Relaxed surfaces of YSi2Fe10 (C2/m)

Miller indices refer to the conventional cell with roughly a = 9.7 Å, b = 8.4 Å, c = 4.8 Å, beta = 119.6°. A slab's termination, or an adsorbate's site, needn't be the most stable one. Unless it was free, the lattice is the bulk crystal's, which may come from another functional.

A (110) slab (20 Fe, 4 Si and 2 Y atoms, net moment 51 μB), relaxed in r2SCAN with the first 11 atoms held:
26
Lattice="4.7653 0 0 2.3804 5.9365 0 0 0 25.8349" pbc="T T F"
Si 1.19 0.026 10.618
Fe 3.573 0.026 10.618
Fe 2.38 2.171 11.448
Fe 4.769 3.834 11.451
Fe 4.763 1.377 12.248
Fe 2.38 4.638 12.249
Y 2.38 0.051 13.586
Si 3.571 3.019 13.586
Fe 5.953 3.019 13.586
Fe 4.761 1.4 14.924
Fe 2.378 4.661 14.924
Y 4.748 0.019 7.748
Si 1.196 2.98 7.704
Fe 3.57 2.959 7.737
Fe 2.386 1.329 8.994
Fe 4.751 4.622 9.001
Fe 4.759 2.135 9.79
Fe 2.41 3.848 9.784
Fe 2.348 2.212 15.722
Fe 4.748 3.848 15.722
Fe 1.182 0.07 16.609
Si 3.538 0.068 16.556
Fe 4.731 2.144 17.37
Fe 2.323 3.943 17.368
Fe 2.331 1.609 18.136
Fe 4.683 4.484 18.139

A (11-1) slab (30 Fe, 6 Si and 3 Y atoms, net moment 75.9 μB), relaxed in r2SCAN with the first 13 atoms held:
39
Lattice="6.396 0 0 -0.8401 6.3422 0 0 0 26.5884" pbc="T T F"
Si 1.424 1.557 11.796
Y 4.622 1.557 11.796
Fe 0.222 3.84 11.801
Fe 4.202 4.728 11.796
Fe 1.787 5.616 11.79
Fe 2.505 3.414 12.933
Fe -0.646 6.176 13.287
Fe 2.484 0.906 13.865
Fe 0.538 2.335 13.866
Fe 4.987 3.765 13.867
Si 3.316 5.507 13.866
Fe 0.882 4.837 14.444
Fe 4.967 1.257 14.799
Si 3.179 0.004 7.615
Fe -0.398 3.203 7.641
Y -0.813 6.311 7.618
Fe 1.996 2.241 7.827
Fe 3.42 4.159 7.912
Fe 4.221 1.928 8.744
Fe 1.131 4.625 9.096
Fe 2.327 0.755 9.749
Fe 0.276 2.108 9.667
Si 5.107 3.958 9.743
Fe 3.535 5.826 9.73
Fe 2.632 3.309 10.349
Fe -0.471 6.026 10.66
Fe 0.854 0.844 15.941
Si -0.332 3.141 15.942
Y 2.834 3.135 15.92
Fe 4.848 5.395 15.948
Fe 2.418 6.272 15.947
Fe 0.84 4.88 17.234
Fe 4.824 1.371 17.329
Si 2.386 0.825 17.991
Fe 0.649 2.428 18.022
Fe 5.039 3.882 17.986
Fe 3.207 5.389 18.076
Fe -0.762 6.281 18.369
Fe 2.971 3.033 18.819

A (021) slab (40 Fe, 8 Si and 4 Y atoms, net moment 101 μB), relaxed in r2SCAN with the first 21 atoms held:
52
Lattice="6.396 0 0 -2.6137 8.9183 0 0 0 26.8449" pbc="T T F"
Fe -1.551 8.627 11.429
Fe 0.194 2.466 11.66
Fe 2.484 3.685 11.674
Fe 4.967 4.429 12.338
Si 4.156 2.142 12.483
Si -0.349 6.602 12.483
Y 2.849 6.602 12.483
Fe 0.731 8.774 12.628
Fe 5.827 0.6 13.293
Fe 1.722 1.818 13.307
Fe 0.853 4.577 13.538
Fe 3.269 3.793 13.955
Fe -1.236 8.252 13.955
Fe -0.711 3.009 14.373
Fe -1.58 5.767 14.604
Fe 0.711 6.985 14.618
Fe 3.193 7.73 15.282
Si 0.491 0.984 15.427
Y 3.689 0.984 15.427
Si 2.382 5.443 15.427
Fe 1.571 3.157 15.572
Fe 1.548 7.11 7.898
Fe 4.272 6.147 8.037
Fe 2.273 1.497 8.061
Fe 0.187 5.432 8.648
Fe 4.22 0.398 8.816
Fe -0.697 8.084 8.75
Fe 0.343 1.109 9.391
Si 1.393 3.282 9.497
Y 4.611 3.259 9.463
Fe 2.482 5.488 9.607
Si 3.307 7.759 9.582
Fe -1.486 6.145 10.361
Fe 0.851 7.465 10.42
Fe 2.61 1.298 10.587
Fe 5.05 0.504 11.023
Fe 0.545 4.938 11.031
Fe 4.017 3.881 16.276
Fe -0.035 5.117 16.256
Fe -0.906 7.887 16.438
Fe -0.365 2.651 16.94
Fe 1.481 7.086 16.91
Fe 3.924 6.326 17.359
Fe 5.687 0.146 17.452
Fe 1.637 1.409 17.518
Fe 3.972 2.215 18.103
Si 0.68 8.843 18.335
Y 1.843 4.303 18.369
Si 5.096 4.393 18.367
Fe -0.246 6.538 18.509
Fe -1.695 8.442 18.926
Fe 2.384 7.29 19.044

A (20-1) slab (30 Fe, 6 Si and 3 Y atoms, net moment 76.4 μB), relaxed in r2SCAN with the first 13 atoms held:
39
Lattice="6.396 0 0 -0.9334 6.3275 0 0 0 26.6098" pbc="T T F"
Fe 3.741 0.748 11.799
Si 1.307 1.633 11.799
Fe 5.269 2.517 11.799
Y 0.84 4.796 11.799
Si 4.038 4.796 11.799
Fe 2.978 2.95 12.938
Fe 6.174 0.192 13.298
Fe 2.194 0.867 13.874
Fe 0.496 2.605 13.874
Fe 4.925 4.031 13.874
Fe 2.958 5.457 13.874
Fe 4.609 1.542 14.451
Fe 0.475 5.111 14.81
Si 3.232 0.006 7.604
Y 6.337 0.051 7.625
Si 5.928 3.129 7.604
Fe 2.029 2.193 7.854
Fe 3.589 4 7.854
Fe 1.258 4.435 8.685
Fe 4.389 1.733 9.078
Fe 2.038 0.561 9.713
Fe 0.406 2.398 9.731
Fe 5.205 4.229 9.713
Fe 3.15 5.576 9.731
Fe 2.873 3.041 10.322
Fe 6.01 0.333 10.668
Fe 0.648 0.995 15.947
Y 2.622 3.258 15.931
Fe 4.573 5.541 15.947
Si 3.099 0.114 15.955
Si 5.802 3.245 15.955
Fe 4.677 1.484 17.216
Fe 0.576 5.024 17.341
Fe 2.219 1.044 18.017
Fe 0.399 2.556 18.042
Fe 4.753 3.98 18.017
Fe 2.992 5.56 18.042
Fe 6.267 0.111 18.447
Fe 2.535 3.333 18.859

A (31-1) slab (40 Fe, 8 Si and 4 Y atoms, net moment 101.8 μB), relaxed in r2SCAN with the first 21 atoms held:
52
Lattice="6.396 0 0 -2.7069 8.8868 0 0 0 26.8789" pbc="T T F"
Fe 5.269 0.289 11.431
Fe 1.184 5.211 11.683
Fe 3.467 6.419 11.67
Fe -1.298 4.468 12.35
Y 0.84 2.304 12.495
Si 4.038 2.304 12.495
Fe -0.513 6.747 12.495
Fe 2.978 0.14 12.64
Fe 1.903 7.075 13.32
Fe -2.211 8.284 13.306
Fe 2.808 4.319 13.559
Fe 4.925 0.658 13.972
Si 0.373 5.102 13.972
Fe 4.335 5.884 14.385
Fe 2.958 1.919 14.638
Fe 5.24 3.128 14.624
Fe 0.475 1.177 15.304
Fe 1.26 3.456 15.449
Y -0.093 7.899 15.449
Si 3.105 7.899 15.449
Fe 2.045 5.735 15.594
Fe 1.912 1.837 7.856
Si -0.525 2.796 8.078
Fe 1.478 7.386 8.054
Fe 3.547 3.381 8.631
Fe 4.419 0.853 8.668
Fe -0.505 8.52 8.811
Fe 3.349 7.769 9.397
Y -0.913 5.621 9.506
Si 2.319 5.618 9.499
Fe 0.398 1.143 9.557
Fe 1.236 3.448 9.611
Fe 2.869 1.462 10.4
Fe 5.174 2.745 10.406
Fe 1.025 7.596 10.59
Fe 3.148 3.959 11.034
Si -1.417 8.392 11.04
Fe 3.676 3.772 16.277
Fe -0.392 5.011 16.315
Fe 4.584 1.038 16.479
Si 2.161 1.82 16.903
Fe 3.96 6.244 16.964
Fe -0.243 2.587 17.383
Fe -2.147 8.764 17.509
Fe 1.936 7.501 17.556
Fe -0.48 6.716 18.242
Fe 2.976 0.116 18.36
Si 4.878 4.485 18.391
Y 1.785 4.596 18.395
Fe 3.841 2.364 18.527
Fe 5.318 0.514 19.065
Fe 1.32 1.61 19.179

A (001) slab (30 Fe, 6 Si and 3 Y atoms, net moment 75 μB), relaxed in r2SCAN with the first 13 atoms held:
39
Lattice="6.3976 0 0 -0.9364 6.3287 0 0 0 26.6026" pbc="T T F"
Fe 2.48 3.38 11.798
Fe -0.711 6.135 12.143
Fe 2.502 0.873 12.731
Si 0.534 2.299 12.731
Fe 4.964 3.726 12.731
Si 3.265 5.464 12.731
Fe 0.844 4.793 13.319
Fe 4.986 1.218 13.665
Fe 0.878 0.786 14.805
Fe -0.354 3.066 14.805
Y 2.845 3.066 14.805
Fe 4.812 5.345 14.805
Fe 2.377 6.23 14.805
Fe 4.547 1.597 7.833
Fe 0.989 4.667 8.359
Fe 0.444 2.203 8.537
Fe 3.347 5.567 8.537
Si 2.42 0.76 8.58
Si 5.064 3.824 8.58
Fe 2.656 3.228 9.262
Fe -0.71 6.133 9.306
Fe 1.416 1.512 10.638
Fe 4.172 4.707 10.638
Y 4.647 1.51 10.666
Fe 0.175 3.818 10.675
Fe 1.71 5.597 10.675
Fe 0.688 4.927 15.952
Fe 4.868 1.32 16.249
Si 2.385 0.678 16.858
Fe 0.793 2.503 16.891
Si 5.139 3.87 16.858
Fe 3.101 5.178 16.891
Fe -0.933 6.326 17.523
Fe 3.281 2.69 17.864
Fe 4.026 0.48 18.699
Fe 5.576 2.276 18.699
Fe 1.53 1.401 19.007
Y 1.04 4.623 18.972
Fe 4.299 4.611 19.007

A (010) slab (30 Fe, 6 Si and 3 Y atoms, net moment 75.7 μB), relaxed in r2SCAN with the first 13 atoms held:
39
Lattice="4.7653 0 0 -0.0044 8.4316 0 0 0 26.67" pbc="T T F"
Fe 2.389 1.183 11.83
Fe 0 2.316 11.83
Y 2.38 4.216 11.83
Fe 4.761 6.116 11.83
Fe 2.372 7.248 11.83
Fe 0 0 12.999
Fe -0.002 4.216 13.714
Si 1.19 2.108 13.919
Fe 3.573 2.108 13.919
Fe 1.188 6.324 13.919
Si 3.571 6.324 13.919
Fe 2.383 0 14.125
Fe 2.38 4.216 14.84
Fe 2.416 2.028 7.609
Fe 2.344 6.403 7.609
Y 0 0 7.713
Fe 0.029 3.034 7.79
Fe 4.732 5.397 7.79
Fe 2.38 4.216 8.67
Fe 2.383 0 9.471
Fe 3.574 2.096 9.724
Fe 1.187 6.335 9.724
Si 1.204 2.102 9.772
Si 3.557 6.329 9.772
Fe -0.002 4.216 9.972
Fe 0 0 10.657
Y 0 0 15.968
Fe 2.389 1.951 16.012
Fe 4.763 3.035 16.001
Fe -0.002 5.397 16.001
Fe 2.372 6.48 16.012
Fe 2.38 4.216 17.307
Fe 2.383 0 17.735
Si 1.184 2.092 18.105
Fe 3.581 2.101 18.088
Fe 1.18 6.33 18.088
Si 3.577 6.339 18.105
Fe -0.002 4.216 18.256
Fe 0 0 18.82

A (100) slab (30 Fe, 6 Si and 3 Y atoms, net moment 75.4 μB), relaxed in r2SCAN with the first 13 atoms held:
39
Lattice="4.7653 0 0 0 8.3593 0 0 0 26.7641" pbc="T T F"
Fe 2.384 4.18 11.866
Fe 2.376 0 12.582
Si 1.186 2.09 12.79
Fe 3.568 2.09 12.79
Si 1.186 6.269 12.79
Fe 3.568 6.269 12.79
Fe 4.761 4.18 12.998
Fe 4.753 0 13.715
Fe 2.376 1.169 14.898
Fe 4.759 2.296 14.898
Y 2.376 4.18 14.898
Fe 4.759 6.064 14.898
Fe 2.376 7.19 14.898
Fe 0.001 0 7.843
Fe 4.744 4.18 8.469
Fe 1.203 2.057 8.558
Si 3.601 2.078 8.578
Fe 1.203 6.303 8.558
Si 3.601 6.281 8.578
Fe 2.403 0 8.995
Fe 2.359 4.18 9.403
Y 0.001 0 10.74
Fe 2.375 1.929 10.68
Fe 4.762 3.01 10.697
Fe 4.762 5.349 10.697
Fe 2.375 6.43 10.68
Fe 4.739 0 16.088
Fe 4.744 4.18 16.778
Fe 1.189 2.073 17.009
Si 3.557 2.086 16.973
Fe 1.189 6.286 17.009
Si 3.557 6.274 16.973
Fe 2.376 0 17.29
Fe 2.346 4.18 18.072
Y 4.751 0 19.045
Fe 0.003 2.997 18.957
Fe 0.003 5.363 18.957
Fe 2.357 2.006 19.14
Fe 2.357 6.353 19.14

A (13-1) slab (50 Fe, 10 Si and 5 Y atoms, net moment 126.9 μB), relaxed in r2SCAN with the first 24 atoms held:
65
Lattice="8.4316 0 0 -4.212 8.2802 0 0 0 26.5484" pbc="T T F"
Fe 1.182 0.047 11.262
Y 4.215 0.053 11.259
Fe 7.247 0.059 11.255
Si -2.107 4.193 11.259
Fe 2.109 4.193 11.259
Fe 4.217 5.686 11.452
Fe 4.216 3.061 11.682
Si 2.107 2.136 12.461
Fe 6.323 2.136 12.461
Fe -1.899 6.275 12.462
Fe 1.901 6.277 12.461
Fe -0.001 1.212 13.24
Fe 4.217 6.866 13.47
Fe 2.106 0.079 13.664
Si 6.322 0.079 13.664
Y 0 4.22 13.664
Fe 3.033 4.225 13.661
Fe 5.399 4.214 13.667
Fe 4.215 1.573 13.858
Fe 0.001 7.227 14.088
Fe 1.899 2.164 14.866
Fe 6.53 2.162 14.867
Si -2.107 6.303 14.867
Fe 2.109 6.303 14.867
Fe 2.017 2.277 7.742
Fe -2.148 6.107 7.724
Fe 2.229 6.21 7.687
Si 6.329 2.24 7.758
Fe 4.212 1.202 8.436
Fe 0.023 6.687 8.714
Si 2.147 0.024 8.826
Fe 6.29 0.051 8.801
Fe -0.034 1.476 8.935
Fe -1.155 4.115 8.924
Y 4.215 4.197 8.851
Fe 1.201 4.252 8.959
Fe 4.221 7.183 9.153
Fe 2.324 2.111 10.019
Fe -2.116 6.245 10.04
Fe 6.077 2.086 10.094
Si 2.137 6.296 10.088
Fe 0 5.331 10.862
Fe -0.012 2.67 11.021
Fe 4.223 5.424 15.708
Fe 4.204 2.761 15.891
Y -0.008 0.119 16.037
Fe 3.005 0.134 16.03
Si 2.131 4.248 16.039
Fe 5.407 0.101 16.064
Fe -2.129 4.238 16.056
Fe 0.022 5.802 16.254
Fe -0.006 3.12 16.49
Si 6.287 2.178 17.323
Fe -2.304 6.327 17.326
Fe 2.319 6.369 17.322
Fe 2.088 2.268 17.383
Fe 4.169 1.161 17.946
Fe -1.204 4.329 18.313
Fe 1.117 4.43 18.306
Fe -0.096 6.99 18.282
Si 2.043 0.156 18.417
Y 4.161 4.183 18.417
Fe 0.01 1.715 18.543
Fe 6.324 0.096 18.568
Fe 4.236 7.193 18.653

A (201) slab (50 Fe, 10 Si and 5 Y atoms, net moment 125.8 μB), relaxed in r2SCAN with the first 24 atoms held:
65
Lattice="8.3593 0 0 -4.1796 8.3004 0 0 0 26.6166" pbc="T T F"
Fe 2.09 1.916 11.706
Fe 6.269 1.916 11.706
Fe -2.296 6.067 11.706
Fe 2.296 6.067 11.706
Fe 0 2.838 12.491
Fe 0 5.471 12.728
Si 2.09 3.969 12.916
Si 6.269 3.969 12.916
Fe -1.169 8.119 12.916
Fe 1.169 8.119 12.916
Y 4.18 8.119 12.916
Fe 4.18 2.467 13.104
Fe 4.18 5.1 13.341
Fe 1.884 1.871 14.126
Fe 6.475 1.871 14.126
Fe -2.09 6.021 14.126
Fe 2.09 6.021 14.126
Fe 0 6.943 14.911
Fe 4.18 1.275 15.148
Y 0 3.924 15.336
Fe 3.011 3.924 15.336
Fe 5.349 3.924 15.336
Si -2.09 8.074 15.336
Si 2.09 8.074 15.336
Fe 4.18 2.791 7.987
Fe 4.18 5.72 8.023
Y 0 8.072 8.121
Si 2.129 4.017 8.164
Si 6.23 4.017 8.164
Fe 0 2.596 8.298
Fe -3.019 8.241 8.251
Fe 3.019 8.241 8.251
Fe 0 5.074 8.538
Fe -2.064 6.125 9.216
Fe 2.064 6.125 9.216
Fe 2.27 1.922 9.256
Fe 6.089 1.922 9.256
Fe 4.18 7.044 10.103
Fe 0 1.409 10.34
Fe -1.172 4.029 10.532
Fe 1.172 4.029 10.532
Y 4.18 4.024 10.522
Si -2.049 8.144 10.532
Si 2.049 8.144 10.532
Fe 0 6.649 10.657
Fe 4.18 1.074 10.789
Fe 4.18 6.568 15.545
Fe 0 0.899 15.704
Fe 2.108 1.855 16.547
Fe 6.252 1.855 16.547
Fe -1.894 5.983 16.559
Fe 1.894 5.983 16.559
Fe 4.18 2.774 17.488
Fe 4.18 5.367 17.645
Fe -3.005 8.044 17.659
Fe 3.005 8.044 17.659
Y 0 8.089 17.733
Si 2.043 3.907 17.806
Si 6.316 3.907 17.806
Fe 0 2.259 17.911
Fe 0 5.178 18.004
Fe 2.193 1.688 18.881
Fe 6.166 1.688 18.881
Fe -2.129 6.118 18.912
Fe 2.129 6.118 18.912

A (021) slab (40 Fe, 8 Si and 4 Y atoms, net moment 101.8 μB), relaxed in r2SCAN with the first 20 atoms held:
52
Lattice="6.396 0 0 -2.6137 8.9183 0 0 0 26.659" pbc="T T F"
Fe 0.194 2.466 11.243
Fe 2.484 3.685 11.257
Fe 4.967 4.429 11.921
Si 4.156 2.142 12.066
Si -0.349 6.602 12.066
Y 2.849 6.602 12.066
Fe 0.731 8.774 12.211
Fe 5.827 0.6 12.875
Fe 1.722 1.818 12.889
Fe 0.853 4.577 13.121
Fe 3.269 3.793 13.538
Fe -1.236 8.252 13.538
Fe -0.711 3.009 13.955
Fe -1.58 5.767 14.187
Fe 0.711 6.985 14.201
Fe 3.193 7.73 14.865
Si 0.491 0.984 15.01
Y 3.689 0.984 15.01
Si 2.382 5.443 15.01
Fe 1.571 3.157 15.155
Fe 2.33 1.544 7.695
Fe 4.399 6.109 7.701
Fe 4.177 0.24 8.32
Fe 0.322 5.728 8.28
Fe -0.789 8.145 8.442
Fe 0.338 1.104 8.968
Y 4.656 3.259 9.03
Si 1.42 3.325 9.054
Si 3.291 7.715 9.212
Fe 2.602 5.458 9.311
Fe -1.486 6.136 9.989
Fe 0.841 7.466 10.012
Fe 2.62 1.288 10.154
Fe 5.031 0.502 10.574
Fe 0.55 4.935 10.603
Fe -1.555 8.625 11.045
Fe 3.998 3.87 15.88
Fe -0.069 5.122 15.87
Fe -0.923 7.875 16.015
Fe -0.401 2.659 16.445
Fe 1.481 7.066 16.498
Fe 3.934 6.298 16.949
Fe 5.682 0.136 17.086
Fe 1.638 1.461 17.151
Fe 3.972 2.134 17.745
Si 0.631 8.8 17.874
Y 1.889 4.337 17.978
Si 5.125 4.295 18.039
Fe -0.288 6.506 18.09
Fe 2.4 7.337 18.626
Fe -1.661 8.505 18.61
Fe -0.18 1.992 18.696

A (111) slab (40 Fe, 8 Si and 4 Y atoms, net moment 100.4 μB), relaxed in r2SCAN with the first 20 atoms held:
52
Lattice="6.3976 0 0 2.7128 8.8886 0 0 0 26.6995" pbc="T T F"
Fe 6.173 2.457 11.247
Fe 3.895 3.675 11.269
Fe 1.412 4.416 11.933
Si 2.196 2.138 12.08
Y 3.553 6.582 12.08
Fe 6.752 6.582 12.08
Fe 5.694 8.748 12.226
Fe 0.497 0.601 12.891
Fe 4.618 1.819 12.913
Fe 5.52 4.566 13.143
Fe 3.085 3.783 13.556
Si 7.64 8.228 13.556
Fe 7.047 3.001 13.969
Fe 7.949 5.748 14.2
Fe 5.672 6.966 14.222
Fe 3.188 7.707 14.886
Y 2.616 0.985 15.033
Fe 5.815 0.985 15.033
Si 3.973 5.429 15.033
Fe 4.757 3.151 15.179
Fe 2.11 6.082 7.719
Si 4.034 1.514 7.818
Fe 6.085 5.665 8.256
Fe 2.182 0.193 8.351
Fe 7.221 8.101 8.439
Fe 6.064 1.086 8.971
Y 1.753 3.235 9.004
Fe 4.992 3.307 9.012
Si 3.123 7.694 9.235
Fe 3.831 5.424 9.391
Fe 7.839 6.133 9.964
Fe 5.574 7.42 10.051
Fe 3.763 1.303 10.262
Fe 1.33 0.507 10.587
Si 5.858 4.895 10.614
Fe 7.999 8.611 11.048
Fe 2.314 3.88 15.884
Fe 6.413 5.106 15.899
Fe 7.313 7.822 16.038
Si 6.718 2.671 16.455
Fe 4.867 7.065 16.512
Fe 2.431 6.247 16.998
Fe 0.605 0.152 17.086
Fe 4.711 1.458 17.189
Fe 2.31 2.113 17.734
Si 5.783 8.775 17.898
Y 4.487 4.294 18.021
Fe 7.612 4.275 18.084
Fe 6.557 6.483 18.094
Fe 8.101 8.352 18.59
Fe 4.008 7.28 18.686
Fe 6.551 1.973 18.792

A (22-1) slab (40 Fe, 8 Si and 4 Y atoms, net moment 101 μB), relaxed in r2SCAN with the first 21 atoms held:
52
Lattice="6.3976 0 0 2.6163 8.9139 0 0 0 26.8393" pbc="T T F"
Fe 2.841 3.6 11.413
Fe 1.967 0.834 11.653
Fe 6.873 8.529 11.668
Fe 2.959 7.787 12.331
Fe 5.929 1.158 12.476
Fe 4.039 5.615 12.476
Y 7.238 5.615 12.476
Fe 5.119 3.444 12.621
Fe 3.494 1.482 13.3
Fe 1.205 2.702 13.284
Fe 5.236 7.63 13.539
Si 3.151 3.966 13.949
Si 7.658 8.423 13.949
Fe 1.065 0.302 14.358
Fe 5.097 5.23 14.613
Fe 2.807 6.45 14.597
Fe 7.58 4.488 15.276
Fe 2.262 2.317 15.421
Y 5.461 2.317 15.421
Fe 6.769 6.774 15.421
Fe 3.342 0.145 15.566
Fe 6.261 5.211 7.846
Si 2.226 6.104 8.107
Si 4.086 1.771 8.179
Fe 3.679 4.136 8.706
Fe 4.522 6.648 8.665
Fe 5.978 2.97 8.763
Y 6.359 0.033 9.427
Fe 2.085 2.182 9.365
Fe 5.745 8.904 9.401
Fe 1.325 4.445 9.575
Fe 6.834 6.724 9.66
Fe 5.213 4.765 10.407
Fe 2.889 6.1 10.433
Fe 4.372 1.976 10.641
Si 6.801 2.787 11.006
Si 4.919 7.307 11.018
Fe 4.332 7.092 16.265
Fe 8.392 8.36 16.299
Fe 3.453 4.326 16.451
Si 1.376 0.649 16.904
Si 5.889 5.116 16.86
Fe 1.852 5.9 17.368
Fe 1.088 3.186 17.479
Fe 3.367 1.942 17.553
Fe 5.802 1.188 18.172
Fe 5.024 3.44 18.335
Fe 3.015 7.772 18.344
Fe 4.221 5.705 18.436
Y 6.23 7.903 18.368
Fe 2.689 3.961 19.031
Fe 6.695 4.962 19.128

A (310) slab (40 Fe, 8 Si and 4 Y atoms, net moment 102.3 μB), relaxed in r2SCAN with the first 20 atoms held:
52
Lattice="4.7653 0 0 2.3804 13.2286 0 0 0 25.5834" pbc="T T F"
Fe 2.376 3.292 10.783
Fe 4.759 9.778 11.046
Fe 4.765 12.331 11.436
Si 1.186 1.378 11.646
Fe 3.568 1.378 11.646
Y 2.376 7.992 11.646
Fe 4.753 3.653 11.856
Fe 4.759 6.207 12.246
Fe 2.376 12.692 12.509
Fe 2.376 5.139 12.605
Si 3.566 10.645 12.978
Fe 5.949 10.645 12.978
Fe 2.376 2.923 13.35
Fe 4.756 8.598 13.447
Fe 4.759 1.854 13.71
Fe 4.765 4.408 14.1
Y 2.376 0.069 14.31
Si 3.566 6.683 14.31
Fe 5.949 6.683 14.31
Fe 2.368 8.959 14.52
Si 3.619 0.012 7.767
Fe 3.61 13.169 7.751
Fe 4.695 5.753 8.158
Fe 2.354 11.186 8.154
Fe 2.341 4.603 8.374
Fe 2.368 6.981 8.791
Fe 3.627 9.252 8.924
Y 4.743 2.707 8.986
Si 6.032 9.256 9.005
Fe 4.772 11.498 9.148
Fe 2.373 0.884 9.609
Fe 4.804 7.421 9.896
Fe 2.422 13.083 9.979
Fe 3.552 5.342 10.305
Si 1.166 5.32 10.355
Fe 2.394 10.842 10.666
Fe 2.369 11.52 14.926
Fe 4.726 10.431 15.248
Fe 2.373 4.802 15.251
Fe 1.2 2.718 15.649
Si 3.584 2.725 15.604
Fe 4.76 8.158 15.979
Fe 4.728 0.616 16.103
Fe 2.365 7.289 16.387
Fe 2.286 9.777 16.759
Y 4.755 5.327 16.954
Fe 3.511 11.973 17.049
Si 5.857 11.97 17.009
Fe 2.391 1.054 17.18
Fe 2.395 3.461 17.579
Fe 4.637 9.846 17.641
Fe 4.837 2.302 17.812
